Relaxed structures from a DFT study of the etch step *OH + *OH → *O + H2O(g) (H2O forming from OH and a neighbouring OH; once the site has reacted with 2 HCl) on bare anatase TiO2(101)

They can include metastable forms and reference structures, such as a clean host or a free molecule. Learned potentials proposed many of the starting structures, and made any amorphous part.

A slab (Cl2O95Ti48), relaxed in r2SCAN+rVV10 with the first 36 atoms held:
145
Lattice="11.3252 0 0 0 10.2475 0 0 0 27.5" pbc="T T F"
O 3.773 1.525 6
O 7.548 1.525 6
O 11.323 1.525 6
O 1.885 6.649 6
O 5.661 6.649 6
O 9.436 6.649 6
O 1.886 3.627 6.66
O 5.661 3.627 6.66
O 9.436 3.627 6.66
O 3.773 8.751 6.66
O 7.548 8.751 6.66
O 11.323 8.751 6.66
Ti 3.774 3.12 6.878
Ti 7.549 3.12 6.878
Ti 11.324 3.12 6.878
Ti 1.886 8.243 6.878
Ti 5.661 8.243 6.878
Ti 9.436 8.243 6.878
Ti 3.773 0.345 7.408
Ti 7.548 0.345 7.408
Ti 11.323 0.345 7.408
O 3.773 5.083 7.402
O 7.548 5.083 7.402
O 11.323 5.083 7.402
Ti 1.885 5.469 7.408
Ti 5.66 5.469 7.408
Ti 9.435 5.469 7.408
O 1.886 10.207 7.402
O 5.661 10.207 7.402
O 9.436 10.207 7.402
O 3.773 2.171 8.378
O 7.549 2.171 8.378
O 11.324 2.171 8.378
O 1.886 7.295 8.378
O 5.661 7.295 8.378
O 9.436 7.295 8.378
O 3.775 10.166 9.449
O 1.885 5.035 9.454
O 5.662 5.037 9.454
O 9.437 5.034 9.468
O 7.548 10.168 9.45
O 11.323 10.168 9.451
Ti 3.779 1.673 10.319
Ti 7.551 1.67 10.319
Ti 11.315 1.671 10.318
Ti 1.884 6.806 10.304
Ti 5.667 6.792 10.321
Ti 9.435 6.755 10.314
O 1.886 2.074 10.365
O 5.661 2.071 10.371
O 9.437 2.071 10.378
O -0.001 7.187 10.374
O 3.772 7.189 10.371
O 7.55 7.188 10.373
O 1.886 8.686 10.928
O 5.661 8.688 10.933
O 9.437 8.692 10.93
O 0.001 3.562 10.96
O 3.773 3.563 10.955
O 7.547 3.563 10.959
Ti 1.884 3.936 10.985
Ti 5.664 3.953 10.999
Ti 3.776 9.072 10.985
Ti 7.559 9.069 10.989
Ti 11.309 9.069 10.989
Ti 9.434 3.934 11.071
O 3.767 0.613 11.842
O 7.556 0.616 11.843
O 11.324 0.618 11.846
O 1.886 5.732 11.843
O 5.661 5.733 11.845
O 9.436 5.735 11.856
O 0.003 8.666 12.946
O 3.769 8.662 12.948
O 7.548 8.667 12.945
O 1.883 3.526 12.986
O 5.661 3.53 12.973
O 9.44 3.527 13.005
Ti 1.883 5.367 13.744
Ti 3.787 0.204 13.801
Ti 7.554 0.209 13.801
Ti 11.305 0.209 13.799
Ti 5.672 5.317 13.816
Ti 9.432 5.256 13.816
O 1.887 0.605 13.872
O 5.66 0.597 13.85
O 9.439 0.591 13.889
O 0 5.697 13.862
O 3.77 5.703 13.858
O 7.55 5.689 13.871
O 1.885 7.202 14.424
O 5.664 7.202 14.406
O 9.434 7.211 14.392
O 0.007 2.067 14.507
O 3.771 2.074 14.469
O 7.546 2.071 14.478
Ti 1.885 2.454 14.491
Ti 5.666 2.484 14.507
Ti 3.783 7.599 14.469
Ti 7.564 7.599 14.467
Ti 11.295 7.594 14.466
Ti 9.433 2.433 14.706
O -0.001 9.354 15.326
O 3.782 9.357 15.33
O 7.541 9.355 15.326
O 5.654 4.243 15.362
O 1.883 4.276 15.365
O 9.446 4.256 15.394
O 3.815 7.113 16.418
O 7.565 7.117 16.409
O 11.265 7.12 16.407
O 5.644 2.003 16.451
O 9.425 2.014 16.54
O 1.917 2.068 16.538
Ti 1.874 3.986 17.21
Ti 11.258 8.976 17.337
O 5.661 9.339 17.342
O 1.896 9.365 17.304
Ti 5.673 3.826 17.41
Ti 9.426 3.768 17.421
O 0.01 4.216 17.426
O 3.764 4.226 17.412
O 7.543 4.212 17.415
Ti 3.824 8.942 17.363
Ti 7.561 8.971 17.357
O 9.429 9.379 17.356
Ti 1.888 0.911 17.889
Ti 3.805 6.187 17.932
Ti 7.565 6.192 17.925
Ti 11.274 6.208 17.93
Ti 5.661 1.055 17.953
O 0.035 0.555 18.096
O 7.509 0.554 18.131
O 1.883 5.721 18.072
O 3.777 0.511 18.167
O 5.667 5.679 18.154
O 9.43 5.692 18.156
Ti 9.418 0.981 18.378
O 5.645 2.656 18.82
O 0.006 7.815 18.764
O 3.774 7.791 18.789
O 7.541 7.8 18.77
O 9.436 2.724 18.898
Cl 1.898 2.694 19.438
Cl 9.466 0.096 20.431

A slab (Cl2O95Ti48), relaxed in r2SCAN+rVV10 with the first 36 atoms held:
145
Lattice="11.3252 0 0 0 10.2475 0 0 0 27.5" pbc="T T F"
O 3.77 1.53 6
O 7.55 1.53 6
O 11.32 1.53 6
O 1.89 6.65 6
O 5.66 6.65 6
O 9.44 6.65 6
O 1.89 3.63 6.66
O 5.66 3.63 6.66
O 9.44 3.63 6.66
O 3.77 8.75 6.66
O 7.55 8.75 6.66
O 11.32 8.75 6.66
Ti 3.77 3.12 6.88
Ti 7.55 3.12 6.88
Ti 11.32 3.12 6.88
Ti 1.89 8.24 6.88
Ti 5.66 8.24 6.88
Ti 9.44 8.24 6.88
Ti 3.77 0.34 7.41
Ti 7.55 0.34 7.41
Ti 11.32 0.34 7.41
O 3.77 5.08 7.4
O 7.55 5.08 7.4
O 11.32 5.08 7.4
Ti 1.89 5.47 7.41
Ti 5.66 5.47 7.41
Ti 9.44 5.47 7.41
O 1.89 10.21 7.4
O 5.66 10.21 7.4
O 9.44 10.21 7.4
O 3.77 2.17 8.38
O 7.55 2.17 8.38
O 11.32 2.17 8.38
O 1.89 7.29 8.38
O 5.66 7.29 8.38
O 9.44 7.29 8.38
O 1.885 5.038 9.45
O 5.66 5.04 9.452
O 9.437 5.037 9.454
O 0 10.16 9.452
O 3.775 10.159 9.45
O 7.549 10.157 9.464
Ti 7.544 1.633 10.31
Ti 0.001 1.668 10.319
Ti 3.776 1.669 10.318
Ti 1.89 6.792 10.323
Ti 5.662 6.79 10.323
Ti 9.435 6.802 10.304
O 1.885 2.065 10.371
O 5.663 2.063 10.373
O 9.434 2.066 10.369
O 3.774 7.191 10.374
O 7.551 7.188 10.38
O 11.323 7.19 10.375
O 3.774 3.56 10.943
O 7.549 3.564 10.94
O 11.322 3.56 10.944
O 1.886 8.686 10.947
O 5.662 8.685 10.95
O 9.438 8.683 10.945
Ti 1.886 3.945 10.989
Ti 5.67 3.943 10.993
Ti 9.425 3.928 10.981
Ti -0.001 9.073 10.997
Ti 3.775 9.075 10.996
Ti 7.547 9.054 11.065
O 3.773 0.609 11.841
O 11.316 0.611 11.846
O 1.888 5.729 11.842
O 5.666 5.733 11.846
O 9.429 5.733 11.843
O 7.557 0.613 11.856
O 1.88 3.529 12.958
O 5.668 3.532 12.956
O 9.435 3.528 12.972
O 3.781 8.657 12.962
O 7.552 8.652 12.994
O 11.316 8.658 12.962
Ti 9.43 5.369 13.737
Ti 7.537 0.141 13.809
Ti 0.008 0.197 13.812
Ti 3.779 0.195 13.813
Ti 1.89 5.318 13.806
Ti 5.664 5.321 13.808
O 1.885 0.582 13.855
O 5.665 0.579 13.856
O 9.435 0.587 13.884
O 3.774 5.702 13.865
O 7.552 5.703 13.889
O 11.321 5.708 13.856
O 3.774 2.074 14.428
O 1.888 7.202 14.41
O 7.553 2.076 14.458
O 11.32 2.068 14.464
Ti 9.418 2.446 14.476
Ti 1.887 2.477 14.486
Ti 5.669 2.472 14.482
O 5.658 7.193 14.455
O 9.44 7.196 14.461
Ti 0.005 7.598 14.489
Ti 3.776 7.6 14.492
Ti 7.541 7.552 14.677
O 1.879 4.233 15.345
O 5.662 4.229 15.342
O 9.438 4.267 15.344
O 0.007 9.357 15.348
O 3.777 9.361 15.349
O 7.539 9.373 15.374
O 1.901 1.985 16.433
O 5.652 1.989 16.422
O 0.063 7.114 16.432
O 3.74 7.119 16.434
O 9.425 2.061 16.517
O 7.53 7.132 16.519
Ti 9.403 4.004 17.187
Ti 1.88 3.811 17.393
Ti 5.656 3.841 17.371
O 3.763 4.207 17.372
O 7.555 4.234 17.396
O 11.321 4.216 17.376
Ti 0.042 8.938 17.382
Ti 3.785 8.938 17.4
Ti 7.505 8.875 17.385
O 1.895 9.33 17.386
O 5.653 9.33 17.4
O 9.439 9.346 17.355
Ti 9.413 0.918 17.876
Ti 1.895 1.043 17.937
Ti 5.665 1.061 17.932
Ti 0.032 6.176 17.943
Ti 3.764 6.166 17.937
O 0 0.527 18.123
O 7.551 0.558 18.124
O 5.625 5.681 18.114
O 9.463 5.716 18.065
O 3.774 0.542 18.154
O 1.888 5.644 18.187
Ti 7.521 6.113 18.379
O 1.87 2.641 18.805
O 5.66 2.664 18.784
O 0.003 7.784 18.801
O 3.771 7.771 18.806
O 7.547 7.86 18.878
Cl 9.481 2.678 19.411
Cl 7.548 5.298 20.46

A slab (Cl2O95Ti48), relaxed in r2SCAN+rVV10 with the first 36 atoms held:
145
Lattice="11.3252 0 0 0 10.2475 0 0 0 27.5" pbc="T T F"
O 3.77 1.53 6
O 7.55 1.53 6
O 11.32 1.53 6
O 1.89 6.65 6
O 5.66 6.65 6
O 9.44 6.65 6
O 1.89 3.63 6.66
O 5.66 3.63 6.66
O 9.44 3.63 6.66
O 3.77 8.75 6.66
O 7.55 8.75 6.66
O 11.32 8.75 6.66
Ti 3.77 3.12 6.88
Ti 7.55 3.12 6.88
Ti 11.32 3.12 6.88
Ti 1.89 8.24 6.88
Ti 5.66 8.24 6.88
Ti 9.44 8.24 6.88
Ti 3.77 0.34 7.41
Ti 7.55 0.34 7.41
Ti 11.32 0.34 7.41
O 3.77 5.08 7.4
O 7.55 5.08 7.4
O 11.32 5.08 7.4
Ti 1.89 5.47 7.41
Ti 5.66 5.47 7.41
Ti 9.44 5.47 7.41
O 1.89 10.21 7.4
O 5.66 10.21 7.4
O 9.44 10.21 7.4
O 3.77 2.17 8.38
O 7.55 2.17 8.38
O 11.32 2.17 8.38
O 1.89 7.29 8.38
O 5.66 7.29 8.38
O 9.44 7.29 8.38
O 0 10.165 9.449
O 3.775 10.164 9.448
O 7.549 10.163 9.446
O 1.885 5.032 9.469
O 5.659 5.035 9.454
O 9.437 5.033 9.457
Ti 0.007 1.669 10.316
Ti 3.771 1.669 10.316
Ti 7.543 1.671 10.316
Ti 1.889 6.752 10.317
Ti 5.657 6.789 10.325
Ti 9.44 6.802 10.307
O 1.885 2.068 10.379
O 5.661 2.069 10.371
O 9.436 2.072 10.368
O 3.773 7.185 10.376
O 7.551 7.186 10.371
O 11.324 7.183 10.376
O 1.885 8.689 10.93
O 5.662 8.686 10.933
O 9.438 8.684 10.928
O 3.775 3.56 10.96
O 7.549 3.561 10.956
O 11.322 3.559 10.962
Ti 5.658 3.949 11
Ti 9.437 3.933 10.987
Ti 0.012 9.067 10.99
Ti 3.763 9.069 10.99
Ti 7.546 9.069 10.985
Ti 1.887 3.931 11.072
O 3.766 0.613 11.841
O 7.555 0.61 11.84
O 11.324 0.614 11.845
O 5.662 5.73 11.846
O 9.436 5.729 11.845
O 1.887 5.732 11.858
O 3.774 8.664 12.945
O 7.554 8.658 12.947
O 11.321 8.663 12.945
O 1.883 3.524 13.007
O 5.662 3.528 12.974
O 9.439 3.523 12.988
Ti 9.441 5.363 13.748
Ti 0.017 0.207 13.797
Ti 3.767 0.204 13.801
Ti 7.533 0.203 13.799
O 5.662 0.594 13.85
Ti 1.892 5.254 13.819
Ti 5.655 5.314 13.819
O 1.884 0.588 13.888
O 9.436 0.603 13.871
O 3.773 5.687 13.873
O 7.553 5.699 13.862
O 11.322 5.694 13.864
O 1.889 7.208 14.391
O 5.659 7.2 14.405
O 9.438 7.199 14.425
O 3.777 2.069 14.478
O 7.551 2.07 14.469
O 11.316 2.063 14.508
Ti 9.435 2.45 14.493
Ti 5.652 2.481 14.509
Ti 0.025 7.593 14.466
Ti 3.758 7.593 14.468
Ti 7.539 7.6 14.469
Ti 1.888 2.431 14.706
O 3.781 9.353 15.326
O 7.54 9.355 15.328
O 11.323 9.352 15.325
O 5.668 4.24 15.364
O 1.877 4.253 15.395
O 9.44 4.273 15.367
O 0.059 7.118 16.406
O 3.758 7.114 16.408
O 7.508 7.111 16.418
O 1.898 2.011 16.54
O 5.68 2.001 16.451
O 9.406 2.064 16.538
Ti 9.451 3.984 17.212
Ti 0.064 8.973 17.336
O 5.662 9.335 17.342
O 9.426 9.362 17.303
Ti 1.899 3.763 17.423
Ti 5.652 3.822 17.412
O 3.78 4.208 17.418
O 7.558 4.222 17.414
O 11.313 4.212 17.429
Ti 7.499 8.938 17.363
Ti 3.761 8.969 17.357
O 1.894 9.376 17.355
Ti 9.435 0.908 17.889
Ti 0.05 6.206 17.93
Ti 3.757 6.188 17.924
Ti 7.517 6.184 17.932
Ti 5.662 1.051 17.954
O 3.814 0.551 18.131
O 11.287 0.551 18.097
O 9.44 5.719 18.071
O 7.546 0.507 18.168
O 1.893 5.689 18.155
O 5.656 5.676 18.154
Ti 1.905 0.977 18.379
O 5.678 2.652 18.821
O 3.782 7.797 18.769
O 7.549 7.788 18.789
O 11.316 7.812 18.764
O 1.887 2.72 18.9
Cl 9.424 2.69 19.439
Cl 1.857 0.091 20.431

A slab (Cl2O95Ti48), relaxed in r2SCAN+rVV10 with the first 36 atoms held:
145
Lattice="11.3252 0 0 0 10.2475 0 0 0 27.5" pbc="T T F"
O 3.773 1.525 6
O 7.548 1.525 6
O 11.323 1.525 6
O 1.885 6.649 6
O 5.661 6.649 6
O 9.436 6.649 6
O 1.886 3.627 6.66
O 5.661 3.627 6.66
O 9.436 3.627 6.66
O 3.773 8.751 6.66
O 7.548 8.751 6.66
O 11.323 8.751 6.66
Ti 3.774 3.12 6.878
Ti 7.549 3.12 6.878
Ti 11.324 3.12 6.878
Ti 1.886 8.243 6.878
Ti 5.661 8.243 6.878
Ti 9.436 8.243 6.878
Ti 3.773 0.345 7.408
Ti 7.548 0.345 7.408
Ti 11.323 0.345 7.408
O 3.773 5.083 7.402
O 7.548 5.083 7.402
O 11.323 5.083 7.402
Ti 1.885 5.469 7.408
Ti 5.66 5.469 7.408
Ti 9.435 5.469 7.408
O 1.886 10.207 7.402
O 5.661 10.207 7.402
O 9.436 10.207 7.402
O 3.773 2.171 8.378
O 7.549 2.171 8.378
O 11.324 2.171 8.378
O 1.886 7.295 8.378
O 5.661 7.295 8.378
O 9.436 7.295 8.378
O 5.662 5.041 9.449
O 1.886 5.042 9.452
O 9.435 5.04 9.452
O 0 10.161 9.467
O 3.772 10.163 9.452
O 7.548 10.164 9.454
Ti 0.003 1.635 10.313
Ti 3.77 1.67 10.321
Ti 7.545 1.67 10.321
Ti 1.886 6.793 10.32
Ti 5.659 6.795 10.32
Ti 9.439 6.807 10.302
O 1.884 2.066 10.372
O 5.661 2.068 10.369
O 9.437 2.069 10.366
O 3.774 7.194 10.372
O 7.551 7.193 10.373
O 11.322 7.192 10.38
O 3.773 3.563 10.942
O 7.55 3.563 10.942
O 11.323 3.567 10.939
O 5.662 8.689 10.946
O 9.435 8.686 10.946
Ti 1.877 3.947 10.992
Ti 5.66 3.949 10.987
Ti 9.446 3.931 10.979
O 1.886 8.688 10.95
Ti 3.772 9.076 10.996
Ti 7.548 9.075 10.997
Ti 0.001 9.058 11.064
O 3.775 0.612 11.843
O 7.556 0.615 11.848
O 1.881 5.736 11.845
O 5.66 5.733 11.84
O 9.443 5.736 11.84
O 11.314 0.617 11.857
O 1.878 3.536 12.955
O 5.668 3.532 12.957
O 9.437 3.531 12.971
O 3.767 8.661 12.963
O 7.557 8.661 12.963
O 11.321 8.656 12.995
Ti 9.445 5.373 13.734
Ti 0.008 0.143 13.81
Ti 3.768 0.199 13.814
Ti 7.538 0.201 13.814
Ti 1.887 5.325 13.806
Ti 5.659 5.322 13.804
O 1.882 0.582 13.856
O 5.663 0.585 13.856
O 9.438 0.589 13.884
O 3.773 5.705 13.863
O 7.552 5.712 13.854
O 11.321 5.707 13.888
O 3.773 2.077 14.428
O 5.659 7.205 14.41
O 7.553 2.071 14.464
O 11.319 2.08 14.458
Ti 1.874 2.475 14.481
Ti 5.657 2.481 14.485
Ti 9.452 2.451 14.475
O 1.89 7.196 14.455
O 9.433 7.199 14.461
Ti 3.771 7.604 14.492
Ti 7.541 7.601 14.489
Ti 0.006 7.554 14.678
O 1.884 4.233 15.341
O 5.669 4.236 15.343
O 9.435 4.271 15.342
O 3.77 9.364 15.35
O 7.541 9.36 15.35
O 0.008 9.377 15.376
O 1.897 1.992 16.422
O 5.646 1.988 16.432
O 3.808 7.123 16.434
O 7.485 7.118 16.432
O 9.449 2.065 16.517
O 0.018 7.135 16.519
Ti 9.47 4.007 17.186
Ti 1.892 3.846 17.369
Ti 5.669 3.815 17.391
O 3.785 4.211 17.37
O 7.552 4.22 17.374
O 11.317 4.239 17.394
Ti 0.042 8.88 17.384
Ti 3.763 8.942 17.4
Ti 7.505 8.943 17.381
O 1.894 9.335 17.4
O 5.652 9.334 17.386
O 9.434 9.351 17.356
Ti 9.461 0.922 17.876
Ti 5.652 1.048 17.936
Ti 1.884 1.066 17.932
Ti 3.783 6.169 17.937
Ti 7.516 6.181 17.944
O 7.547 0.532 18.122
O 11.322 0.562 18.124
O 1.923 5.685 18.113
O 9.41 5.72 18.065
O 3.773 0.546 18.154
O 5.66 5.648 18.186
Ti 0.026 6.116 18.38
O 5.678 2.646 18.804
O 1.887 2.668 18.783
O 3.777 7.775 18.807
O 7.543 7.788 18.801
O 0 7.864 18.878
Cl 9.391 2.682 19.411
Cl 0.001 5.301 20.46
